Relaxed surfaces of Cs2GaAlTe4 (C2/c)

Miller indices refer to the conventional cell with roughly a = 11.9 Å, b = 11.9 Å, c = 18.0 Å, beta = 99.5°. A slab's termination, or an adsorbate's site, needn't be the most stable one. Unless it was free, the lattice is the bulk crystal's, which may come from another functional.

A (001) slab (4 Al, 8 Cs, 4 Ga and 16 Te atoms), relaxed in r2SCAN+rVV10:
32
Lattice="8.3975 0 0 -0.0004 8.3975 0 0 0 31.3119" pbc="T T F"
Te 1.059 4.198 8.125
Te 1.039 0 8.186
Cs 5.229 0 8.728
Cs 5.269 4.201 8.851
Al 1.06 6.267 9.746
Ga 1.061 2.132 9.757
Te 3.221 2.028 11.242
Te 7.3 2.015 11.238
Te 3.21 6.371 11.239
Te 7.308 6.385 11.235
Ga 7.379 4.199 12.648
Al 3.127 4.199 12.668
Cs 1.059 0.008 13.771
Cs 5.263 8.378 13.857
Te 5.251 4.183 14.241
Te 1.054 4.202 14.29
Te 3.155 8.383 17.022
Te 7.356 0.005 17.071
Cs 3.151 4.179 17.541
Cs 7.344 4.207 17.455
Al 1.082 8.386 18.644
Ga 5.228 8.386 18.664
Te 0.988 2.159 20.07
Te 5.308 2.172 20.074
Te 0.999 6.214 20.073
Te 5.299 6.2 20.077
Ga 3.149 2.055 21.555
Al 3.149 6.318 21.566
Cs 7.338 8.384 22.461
Cs 7.379 4.187 22.584
Te 3.171 4.187 23.126
Te 3.151 8.387 23.187

A (10-1) slab (8 Al, 16 Cs, 8 Ga and 32 Te atoms), relaxed in r2SCAN+rVV10:
64
Lattice="11.8756 0 0 0 19.8083 0 0 0 27.2056" pbc="T T F"
Te 7.94 2.185 8.096
Te 9.873 12.089 8.096
Ga 9.102 3.979 9.418
Ga 8.711 13.883 9.418
Cs 7.198 9.881 9.547
Cs 10.616 19.785 9.547
Te 8.185 6.336 9.695
Te 9.628 16.24 9.695
Cs 2.61 6.218 9.782
Te 0.96 9.492 9.806
Cs 3.328 16.122 9.782
Te 4.978 19.396 9.806
Al 6.519 1.529 10.274
Al 11.295 11.434 10.274
Te 11.249 3.609 10.797
Te 6.564 13.513 10.797
Te 5.064 3.603 10.953
Te 0.874 13.507 10.953
Al 6.668 5.492 11.692
Al 11.146 15.396 11.692
Cs 2.316 1.234 12.077
Cs 3.622 11.138 12.077
Te 8.153 0.917 12.304
Te 9.66 10.822 12.304
Cs 11.176 7.265 12.439
Te 5.343 7.68 12.364
Cs 6.637 17.169 12.439
Te 0.595 17.585 12.364
Ga 9.656 2.972 12.891
Ga 8.158 12.876 12.891
Te 2.273 4.93 13.471
Te 3.665 14.834 13.471
Te 8.21 4.974 13.735
Te 9.603 14.878 13.735
Ga 3.718 6.932 14.315
Ga 2.22 16.836 14.315
Te 11.281 2.224 14.842
Cs 5.238 2.64 14.767
Te 6.533 12.128 14.842
Cs 0.7 12.544 14.767
Te 2.215 8.987 14.902
Te 3.723 18.891 14.902
Cs 8.253 8.67 15.128
Cs 9.56 18.575 15.128
Al 0.73 4.412 15.514
Al 5.208 14.316 15.514
Te 11.002 6.302 16.253
Te 6.812 16.206 16.253
Te 5.311 6.295 16.409
Te 0.627 16.2 16.409
Al 0.581 8.375 16.932
Al 5.357 18.279 16.932
Te 6.898 0.412 17.399
Cs 8.547 3.686 17.424
Te 10.916 10.316 17.399
Cs 9.266 13.59 17.424
Te 2.247 3.568 17.511
Te 3.691 13.472 17.511
Cs 1.26 0.024 17.659
Cs 4.678 9.928 17.659
Ga 3.165 5.925 17.788
Ga 2.773 15.829 17.788
Te 2.002 7.719 19.109
Te 3.936 17.623 19.109

A (110) slab (8 Al, 16 Cs, 8 Ga and 32 Te atoms), relaxed in r2SCAN+rVV10:
64
Lattice="8.3975 0 0 2.0939 17.8122 0 0 0 32.1898" pbc="T T F"
Te 2.008 13.095 8.143
Te 6.365 13.118 8.151
Te 6.316 1.378 8.793
Cs 2.148 1.556 8.808
Ga 4.18 14.08 8.961
Cs 6.296 6.783 9.95
Cs 2.087 6.941 10.148
Te 8.387 9.981 10.211
Te 4.216 9.933 10.268
Ga 2.12 11.556 10.263
Al 6.284 11.564 10.256
Cs 8.397 15.653 10.331
Te 4.166 15.987 10.706
Al 6.288 2.454 11.067
Te 8.452 3.968 11.233
Te 4.128 3.98 11.252
Te 6.392 12.827 12.535
Te 2.006 12.8 12.556
Al 4.193 14.192 12.678
Te 6.29 0.71 13.064
Cs 2.076 1.225 13.144
Al 4.218 5.147 13.595
Ga 8.384 5.125 13.583
Te 6.298 6.766 13.816
Te 2.104 6.723 13.932
Cs 8.395 9.973 14.28
Cs 4.21 10.069 14.33
Cs 8.378 15.178 14.805
Te 4.174 15.56 14.917
Ga 6.29 2.074 15.299
Te 4.111 3.478 15.584
Te 8.462 3.483 15.599
Te 2.028 12.355 16.591
Te 6.38 12.36 16.606
Ga 4.201 13.764 16.891
Te 6.317 0.278 17.272
Cs 2.113 0.66 17.385
Cs 6.281 5.769 17.86
Cs 2.096 5.865 17.91
Te 8.386 9.115 18.258
Te 4.192 9.072 18.373
Ga 2.107 10.713 18.607
Al 6.273 10.691 18.595
Cs 8.414 14.613 19.046
Te 4.201 15.128 19.125
Al 6.298 1.646 19.512
Te 8.484 3.038 19.634
Te 4.098 3.011 19.654
Te 6.363 11.858 20.938
Te 2.038 11.87 20.957
Al 4.202 13.384 21.123
Te 8.418 17.663 21.484
Cs 2.093 0.185 21.858
Al 4.207 4.274 21.933
Ga 8.371 4.282 21.927
Te 6.275 5.905 21.922
Te 2.104 5.857 21.979
Cs 8.403 8.897 22.042
Cs 4.195 9.055 22.24
Ga 6.31 1.758 23.228
Cs 8.343 14.282 23.382
Te 4.175 14.46 23.397
Te 4.126 2.72 24.039
Te 8.483 2.743 24.047

A (11-1) slab (8 Al, 16 Cs, 8 Ga and 32 Te atoms), relaxed in r2SCAN+rVV10 with the first 28 atoms held:
64
Lattice="8.3975 0 0 2.0934 18.7784 0 0 0 32.208" pbc="T T F"
Ga 6.293 8.116 12.722
Al 2.103 1.747 12.764
Te 4.282 0.442 13.338
Te 8.326 0.444 13.355
Cs 6.289 12.538 13.379
Cs 2.093 12.647 13.387
Te 2.087 3.951 14.225
Cs 6.275 3.604 14.357
Cs 2.121 7.672 15.13
Te 6.309 7.325 15.262
Te 4.114 10.834 16.149
Te 8.467 10.833 16.132
Cs 8.397 17.407 16.1
Cs 4.2 17.516 16.108
Al 6.293 9.529 16.723
Ga 2.103 3.16 16.764
Te 4.298 1.805 17.146
Te 8.311 1.795 17.133
Te 2.1 14.402 17.207
Te 6.29 14.433 17.183
Al 4.217 12.904 17.724
Ga 8.371 12.893 17.728
Te 2.099 5.398 18.176
Cs 6.318 4.92 18.348
Cs 2.077 9.175 19.049
Te 6.297 8.697 19.221
Al 4.179 1.191 19.673
Ga 8.422 1.202 19.669
Te 4.117 8.142 8.134
Te 8.489 8.143 8.13
Cs 8.404 14.519 8.385
Al 6.306 7.403 9.134
Te 1.995 17.735 9.198
Te 6.388 17.736 9.207
Ga 2.096 0.156 9.477
Te 2.098 11.696 9.515
Te 6.277 11.735 9.49
Al 4.206 10.165 9.809
Ga 8.369 10.17 9.825
Cs 6.305 2.072 10.292
Te 2.092 2.584 10.25
Cs 2.088 6.383 10.896
Te 6.303 5.88 11.232
Ga 2.125 17.137 11.79
Al 6.274 17.127 11.786
Te 4.092 9.415 12.324
Te 8.491 9.419 12.346
Te 8.394 15.649 12.288
Te 4.202 15.648 12.398
Te 8.384 18.419 20.113
Te 4.205 18.395 20.209
Te 4.119 12.283 20.27
Te 8.456 12.271 20.279
Al 2.107 4.667 20.706
Ga 6.287 10.836 20.798
Cs 2.067 15.385 20.788
Cs 6.306 15.249 20.862
Te 4.297 3.272 21.236
Te 8.319 3.272 21.248
Te 2.067 6.678 22.25
Cs 6.286 6.649 22.406
Cs 2.113 10.263 23.068
Te 6.312 10.377 23.288
Cs 2.114 1.57 23.545

A (11-1) slab (8 Al, 16 Cs, 8 Ga and 32 Te atoms), relaxed in r2SCAN+rVV10:
64
Lattice="8.3975 0 0 2.0934 18.7784 0 0 0 31.4277" pbc="T T F"
Cs 2.136 5.278 7.845
Te 6.314 4.708 8.215
Te 4.142 8.204 9.195
Te 8.408 8.193 9.172
Cs 8.403 14.44 9.476
Cs 4.178 14.543 9.596
Al 6.275 6.763 9.704
Te 2.005 17.735 10.04
Te 6.375 17.721 10.049
Ga 2.097 0.21 10.345
Te 2.091 11.691 10.638
Te 6.289 11.737 10.617
Al 4.215 10.114 10.895
Ga 8.364 10.082 10.895
Cs 6.306 2.276 11.017
Te 2.1 2.616 11.114
Cs 2.066 6.477 11.98
Te 6.287 5.927 12.274
Al 6.289 17.134 12.656
Ga 2.118 17.154 12.666
Te 8.4 15.634 13.167
Te 4.205 15.626 13.253
Te 4.103 9.454 13.437
Te 8.467 9.458 13.451
Al 2.114 1.805 13.671
Ga 6.285 8.068 13.751
Te 4.309 0.477 14.121
Te 8.317 0.484 14.15
Cs 6.282 12.44 14.472
Cs 2.091 12.561 14.465
Te 2.089 3.977 15.084
Cs 6.28 3.665 15.261
Cs 2.115 7.611 16.167
Te 6.307 7.299 16.343
Cs 8.398 17.493 16.963
Cs 4.207 17.615 16.956
Te 4.087 10.799 17.307
Te 8.476 10.792 17.278
Ga 2.111 3.208 17.676
Al 6.281 9.471 17.757
Te 4.293 1.822 17.991
Te 8.327 1.818 17.977
Te 6.284 14.428 18.175
Te 2.089 14.421 18.261
Al 4.2 12.92 18.772
Ga 8.372 12.901 18.762
Te 2.109 5.349 19.154
Cs 6.33 4.799 19.447
Te 6.296 8.66 20.314
Cs 2.09 9 20.411
Al 4.181 1.162 20.532
Ga 8.43 1.194 20.532
Te 4.201 18.317 20.811
Te 8.398 18.363 20.79
Ga 6.299 11.066 21.083
Te 4.114 12.334 21.379
Te 8.484 12.32 21.387
Al 2.121 4.513 21.723
Cs 6.312 15.512 21.832
Cs 2.086 15.615 21.952
Te 4.254 3.072 22.233
Te 8.385 3.083 22.256
Te 2.082 6.568 23.213
Cs 6.26 5.998 23.583

A (001) slab (8 Al, 16 Cs, 8 Ga and 32 Te atoms), relaxed in r2SCAN+rVV10 with the first 32 atoms held:
64
Lattice="8.3975 0 0 -0.0004 8.3975 0 0 0 49.0006" pbc="T T F"
Te 3.15 8.391 17.034
Te 7.358 0.006 17.071
Cs 7.35 4.216 17.442
Cs 3.149 4.172 17.543
Al 1.077 8.387 18.656
Ga 5.231 8.388 18.668
Te 0.958 2.165 20.083
Te 5.343 2.18 20.078
Te 0.974 6.209 20.078
Te 5.328 6.192 20.073
Ga 3.153 2.069 21.488
Al 3.153 6.311 21.5
Cs 7.335 8.384 22.614
Cs 7.379 4.187 22.714
Te 3.169 4.195 23.085
Te 3.157 8.385 23.122
Te 7.345 2.086 25.916
Te 7.357 6.294 25.879
Cs 3.135 2.094 26.287
Cs 3.179 6.295 26.387
Ga 7.36 4.213 27.513
Al 7.36 8.367 27.501
Te 1.142 0.072 28.922
Te 5.186 0.089 28.927
Te 1.158 4.117 28.918
Te 5.171 4.102 28.922
Al 1.039 6.291 30.344
Ga 5.282 6.291 30.332
Cs 7.364 2.109 31.458
Cs 3.163 2.066 31.558
Te 3.155 6.275 31.929
Te 7.363 6.287 31.966
Te 1.059 4.198 8.125
Te 1.039 0 8.186
Cs 5.229 0 8.728
Cs 5.269 4.201 8.85
Al 1.06 6.267 9.746
Ga 1.061 2.132 9.757
Te 3.221 2.028 11.242
Te 7.3 2.015 11.238
Te 3.21 6.371 11.239
Te 7.308 6.385 11.235
Ga 7.379 4.199 12.648
Al 3.127 4.199 12.668
Cs 1.059 0.008 13.771
Cs 5.263 8.378 13.857
Te 5.251 4.183 14.241
Te 1.054 4.202 14.29
Te 1.062 2.079 34.711
Te 5.262 2.098 34.76
Cs 5.25 6.301 35.144
Cs 1.057 6.273 35.23
Al 7.386 2.082 36.333
Ga 3.135 2.082 36.353
Te 3.214 4.266 37.762
Te 7.292 4.253 37.759
Te 3.205 8.294 37.766
Te 7.303 8.307 37.761
Ga 1.055 4.149 39.243
Al 1.056 0.014 39.254
Cs 5.245 2.081 40.15
Cs 5.285 6.281 40.273
Te 1.077 6.281 40.814
Te 1.057 2.083 40.876
